Relaxed surfaces of CuAgSb2S4 (C2/c)

Miller indices refer to the conventional cell with roughly a = 12.6 Å, b = 4.3 Å, c = 13.0 Å, beta = 98.8°. A slab's termination, or an adsorbate's site, needn't be the most stable one. Unless it was free, the lattice is the bulk crystal's, which may come from another functional.

A (31-2) slab (8 Ag, 8 Cu, 32 S and 16 Sb atoms), relaxed in r2SCAN+D4 with the first 32 atoms held:
64
Lattice="9.2541 0 0 1.2026 13.5995 0 0 0 24.4595" pbc="T T F"
S 2.214 10.097 10.067
S 0.945 5.499 10.283
S 7.688 8.533 10.25
S 4.329 7.187 10.43
Sb 4.584 9.706 10.648
Sb 6.63 6.268 10.702
Ag 0.944 7.998 10.705
Cu 2.847 4.633 10.796
Cu 8.075 11.433 10.796
Ag 4.75 1.268 10.888
Sb 8.318 2.998 10.89
Sb 2.313 13.16 10.945
S 1.366 2.079 11.163
S 7.26 0.733 11.343
S 4.749 3.767 11.31
S 4.683 12.768 11.526
S 8.031 11.18 12.933
S 6.762 6.582 13.15
S 4.252 9.617 13.117
S 0.892 8.271 13.296
Sb 1.147 10.789 13.514
Sb 3.194 7.351 13.569
Ag 6.762 9.082 13.571
Cu 8.665 5.716 13.663
Cu 4.639 12.516 13.663
Sb 6.928 0.643 13.812
Ag 1.314 2.351 13.755
Sb 4.882 4.081 13.757
S 7.183 3.162 14.03
S 3.824 1.816 14.209
S 1.313 4.85 14.176
S 0.044 0.252 14.393
S 5.787 13.404 6.53
S 6.194 9.447 6.799
S 2.286 7.034 7.056
S 3.824 3.304 7.222
S 7.792 6.306 7.406
Sb 0.762 5.243 7.762
Sb 8.331 8.666 7.825
Cu 5.797 3.25 8.107
Sb 5.943 11.501 8.104
Ag 8.008 0.345 8.398
Sb 3.672 1.145 8.37
Ag 3.916 5.535 8.433
S 7.869 2.785 8.456
Cu 2.116 8.651 8.46
S 2.653 13.459 8.474
S 8.337 11.686 8.674
S 4.555 12.245 15.801
Cu 9.155 1.83 15.888
S 7.761 7.849 15.927
S 3.523 7.615 16.015
Cu 5.636 7.867 15.978
S 0.956 10.809 16.044
Ag 3.551 10.053 16.063
Ag 7.771 5.357 16.244
Sb 6.963 12.365 16.303
Sb 3.297 1.64 16.636
Sb 1.513 5.101 16.674
S 3.725 4.029 17.066
S 9.056 3.453 17.312
S 5.543 0.952 17.442
Sb 8.911 9.299 17.546
S 7.108 10.805 18.211

A (11-1) slab (6 Ag, 6 Cu, 24 S and 12 Sb atoms), relaxed in r2SCAN+D4 with the first 16 atoms held:
48
Lattice="6.5754 0 0 -3.2708 13.2465 0 0 0 26.4674" pbc="T T F"
Cu 4.963 1.202 11.342
Sb -0.478 9.557 11.7
S -0.554 3.95 11.771
Ag 3.691 4.853 12.51
S -2.482 10.792 12.523
Sb -1.746 13.217 12.704
S 4.286 7.27 12.986
S 5.815 0.727 13.261
Cu 2.522 8.427 13.413
S 2.5 2.88 13.565
S 0.758 9.583 13.84
Sb 0.215 3.637 14.122
S 0.95 6.062 14.303
Ag 1.353 12.001 14.316
Sb -1.053 7.297 15.125
S -0.978 12.904 15.055
S 1.333 3.049 7.591
Cu 0.844 1.004 7.935
Sb 0.899 7.782 7.968
S -0.913 9.384 8.144
Sb -0.134 11.726 8.349
S -2.531 12.189 8.375
Ag -0.881 3.58 8.673
S -0.784 6.137 9.071
S 4.237 1.724 9.378
Cu 3.863 6.967 9.684
S 2.27 8.47 9.847
Sb 1.993 2.555 9.907
S 2.546 5.071 10.21
Ag 2.922 11.047 10.28
S 0.51 11.713 10.763
Sb 0.559 6.126 11.301
Cu 3.318 2.266 15.463
Sb -2.115 10.739 15.705
S 4.381 5.161 15.774
S 2.496 11.845 16.633
Ag 2.078 5.926 16.775
S 2.819 8.362 17.017
Sb 0.025 1.161 17.204
Cu 1.281 9.973 17.213
S 4.251 2.027 17.385
S 0.809 3.969 17.651
S -0.736 10.605 17.822
Sb 5.176 4.783 18.131
S -0.396 7.13 18.278
Ag 2.61 0.985 18.723
Sb -2.15 8.73 18.837
S 0.389 0.572 19.451

A (110) slab (6 Ag, 6 Cu, 24 S and 12 Sb atoms), relaxed in r2SCAN+D4:
48
Lattice="6.5754 0 0 -1.6588 12.7365 0 0 0 29.0325" pbc="T T F"
S 4.562 3.142 7.077
Ag 2.384 2.424 7.666
S 0.687 1.05 8.532
Sb 5.075 2.025 9.072
Sb 3.875 7.79 9.233
S 2.432 5.73 9.671
S 2.135 9.229 10.187
Cu 1.731 0.607 10.366
S 5.752 4.208 10.393
Cu 0.423 6.177 10.43
S 5.44 7.605 11.107
Sb 3.141 11.354 11.087
S 2.645 2.643 11.547
Sb 3.763 4.911 11.675
S 0.873 11.967 11.837
Ag -0.386 9.811 12.141
Ag 0.301 3.264 12.53
S 5.716 1.043 12.843
Sb 2.747 8.024 13.226
S 3.859 10.303 13.236
Sb 3.444 1.558 13.674
S 0.945 5.407 13.769
S 0.727 8.952 14.39
Cu 0 0 14.516
Cu -0.829 6.368 14.516
S 4.19 3.785 14.643
S 3.971 7.33 15.264
Sb 1.473 11.178 15.358
S 1.058 2.433 15.796
Sb 2.17 4.713 15.806
S -0.799 11.694 16.189
Ag 4.616 9.472 16.503
Ag 5.303 2.926 16.891
S 4.044 0.769 17.195
Sb 1.154 7.826 17.358
S 2.271 10.093 17.486
Sb 1.776 1.383 17.945
S -0.524 5.132 17.926
Cu 4.493 6.56 18.603
S -0.836 8.529 18.639
Cu 3.185 12.13 18.667
S 2.782 3.507 18.846
S 2.485 7.006 19.361
Sb 1.042 4.947 19.799
Sb -0.159 10.711 19.96
S 4.23 11.686 20.5
Ag 2.532 10.312 21.367
S 0.355 9.594 21.956

A (11-1) slab (12 Ag, 12 Cu, 48 S and 24 Sb atoms), relaxed in r2SCAN+D4 with the first 34 atoms held:
96
Lattice="13.1509 0 0 -3.2708 13.2465 0 0 0 26.8259" pbc="T T F"
Cu 4.963 1.202 11.342
Cu 11.539 1.202 11.342
Sb -0.478 9.557 11.7
Sb 6.097 9.557 11.7
S -0.554 3.95 11.771
S 6.022 3.95 11.771
Ag 3.691 4.853 12.51
Ag 10.267 4.853 12.51
S -2.482 10.792 12.523
S 4.094 10.792 12.523
Sb -1.746 13.217 12.704
Sb 4.829 13.217 12.704
S 4.286 7.27 12.986
S 10.862 7.27 12.986
S 5.815 0.727 13.261
S 12.39 0.727 13.261
Cu 2.522 8.427 13.413
Cu 9.097 8.427 13.413
S 2.5 2.88 13.565
S 9.076 2.88 13.565
S 0.758 9.583 13.84
S 7.333 9.583 13.84
Sb 0.215 3.637 14.122
Sb 6.79 3.637 14.122
S 0.95 6.062 14.303
S 7.526 6.062 14.303
Ag 1.353 12.001 14.316
Ag 7.928 12.001 14.316
Sb -1.053 7.297 15.125
Sb 5.522 7.297 15.125
S -0.978 12.904 15.055
S 5.597 12.904 15.055
Cu 3.351 2.405 15.484
Cu 9.927 2.405 15.484
S 7.984 3.043 7.419
S 1.244 3.085 7.582
Cu 0.771 1.038 7.946
Sb 0.894 7.844 7.987
Sb 7.235 8.041 7.954
Ag 5.761 2.769 8.209
S -0.911 9.437 8.204
S 5.484 9.68 8.435
Sb -0.1 11.782 8.413
S -2.493 12.24 8.462
Sb 6.496 11.982 8.584
Ag 12.145 3.588 8.656
S 4.291 12.862 8.93
S 5.805 6.209 9.012
S -0.822 6.16 9.063
S 4.092 1.594 9.406
S 10.795 1.649 9.365
Sb 8.385 2.296 9.619
Cu 10.305 6.818 9.613
Cu 3.886 7.015 9.699
S 8.821 8.47 9.753
Sb 1.9 2.595 9.888
S 2.273 8.506 9.883
S 9.121 4.96 10.215
S 2.554 5.091 10.187
Ag 9.51 10.926 10.227
Ag 3 11.099 10.161
S 0.559 11.684 10.829
S 7.207 11.719 10.983
Sb 0.545 6.129 11.22
Sb 7.183 6.089 11.164
Sb -2.077 10.724 15.606
Sb 4.436 10.765 15.662
S 4.412 5.134 15.843
S 11.06 5.169 15.997
Ag 2.109 5.927 16.599
S 9.065 11.762 16.639
S 2.499 11.894 16.611
Ag 8.619 5.755 16.665
Sb -0.161 1.012 16.938
S 9.346 8.347 16.942
S 2.798 8.384 17.073
Cu 7.733 9.839 17.127
Sb 6.506 1.311 17.207
Cu 1.314 10.036 17.213
S 10.798 2.013 17.419
S 4.095 1.959 17.461
S 5.815 10.645 17.814
S -0.71 10.693 17.763
S 7.328 3.992 17.896
Ag 2.745 0.019 18.17
Sb 5.123 4.871 18.242
S 0.961 4.613 18.364
Sb 11.719 5.072 18.413
S 6.135 7.173 18.391
Ag 9.129 0.838 18.617
S -0.621 7.416 18.622
Sb 10.725 9.01 18.839
Cu 0.968 2.569 18.88
Sb 4.384 8.813 18.872
S 0.495 0.523 19.244
S 6.906 0.564 19.407

A (31-1) slab (16 Ag, 16 Cu, 64 S and 32 Sb atoms), relaxed in r2SCAN+D4 with the first 38 atoms held:
128
Lattice="13.6444 0 0 6.2601 17.4173 0 0 0 26.5448" pbc="T T F"
Sb 13.25 1.322 11.224
Sb 16.38 10.031 11.224
Cu 3.108 6.186 11.754
Cu 6.238 14.895 11.754
Sb 3.479 2.342 12.285
Sb 6.609 11.051 12.285
Ag 6.957 7.059 12.61
Ag 10.087 15.767 12.61
S 2.197 0.285 12.764
S 5.327 8.994 12.764
S 5.521 4.907 12.934
S 8.651 13.616 12.934
S 9.122 0.49 12.965
Sb 7.336 3.13 12.999
S 12.252 9.199 12.965
Sb 10.467 11.839 12.999
S 5.658 1.288 13.06
S 8.788 9.997 13.06
Cu 10.707 7.733 13.272
Cu 13.837 16.442 13.272
Sb 10.947 3.627 13.546
S 12.626 5.469 13.485
Sb 14.077 12.335 13.546
S 15.756 14.177 13.485
S 12.762 1.85 13.611
S 9.161 6.267 13.579
S 15.892 10.559 13.611
S 12.291 14.976 13.579
S 2.442 6.472 13.781
S 5.572 15.181 13.781
Ag 14.457 8.407 13.934
Ag 17.587 17.116 13.934
Sb 14.804 4.415 14.26
Sb 17.934 13.124 14.26
Cu 1.531 0.571 14.791
Cu 4.661 9.28 14.791
Sb 5.033 5.435 15.321
Sb 8.163 14.144 15.321
S 15.918 12.629 6.894
S 12.541 4.291 7.051
S 16.111 16.303 7.101
Sb 14.346 14.476 7.172
Sb 11.022 6.403 7.464
S 13.001 7.961 7.502
S 19.555 17.075 7.497
S 2.979 8.283 7.653
S 9.592 8.914 7.661
S 6.389 0.794 7.817
Ag 12.333 1.927 7.858
Ag 15.432 10.415 8.002
S 9.758 16.1 8.082
Cu 14.582 17.377 8.199
Sb 14.869 6.577 8.35
Sb 18.05 15.24 8.401
Cu 13.686 4.009 8.835
Cu 16.917 12.584 8.8
Sb 7.761 16.799 9.242
Sb 4.738 7.889 9.585
S 13.845 14.656 9.578
Sb 11.447 17.203 9.592
S 7.159 6.889 9.735
S 3.819 5.648 9.798
S 6.937 14.528 9.757
S 3.803 1.868 9.886
Ag 5.495 3.814 9.904
S 10.65 6.112 9.904
Sb 8.931 8.741 9.884
S 7.108 10.591 9.9
Ag 8.609 12.715 9.918
Cu 8.658 5.187 10.207
S 14.153 10.884 10.221
S 11.121 2.293 10.263
Cu 12.873 12.81 10.255
Sb 9.458 0.504 10.497
Sb 12.504 8.976 10.466
S 7.772 3.204 10.598
S 10.86 11.956 10.592
S 17.511 16.108 10.649
S 14.5 3.383 10.73
S 14.426 7.358 10.708
S 17.622 12.104 10.763
Ag 15.85 14.043 10.938
Ag 12.737 5.287 10.974
Ag 5.546 1.471 15.571
Ag 8.693 10.131 15.606
S 3.783 3.374 15.815
S 6.922 12.071 15.782
S 10.118 16.816 15.837
S 10.512 3.554 15.947
S 7.033 8.067 15.896
Sb 8.825 6.253 16.047
S 13.683 12.219 15.953
Sb 12.04 15.198 16.078
Cu 9.626 1.57 16.338
S 7.163 4.464 16.282
Cu 11.671 11.364 16.29
S 10.39 13.29 16.324
S 7.634 0.645 16.641
Ag 12.788 2.943 16.64
Ag 15.934 11.459 16.627
S 17.435 13.584 16.644
S 0.82 1.109 16.747
S 14.48 4.889 16.659
Sb 15.612 15.433 16.661
S 3.962 9.646 16.788
S 17.384 17.285 16.81
Sb 13.096 6.972 16.953
S 10.698 9.519 16.967
Sb 6.161 16.286 16.96
Sb 3.138 7.376 17.303
Cu 4.598 2.748 17.709
Cu 7.626 11.591 17.745
Sb 6.493 8.934 18.144
Sb 3.414 0.18 18.195
Cu 9.962 6.798 18.346
S 14.785 8.075 18.463
Ag 9.111 13.759 18.542
Ag 5.951 4.83 18.686
S 11.894 5.964 18.728
S 14.951 15.26 18.884
S 7.92 15.891 18.892
S 4.988 7.099 19.048
S 11.542 16.214 19.043
Sb 7.261 0.354 19.081
S 8.432 7.871 19.444
Sb 10.198 9.698 19.373
S 5.742 2.466 19.493
S 8.625 11.546 19.651
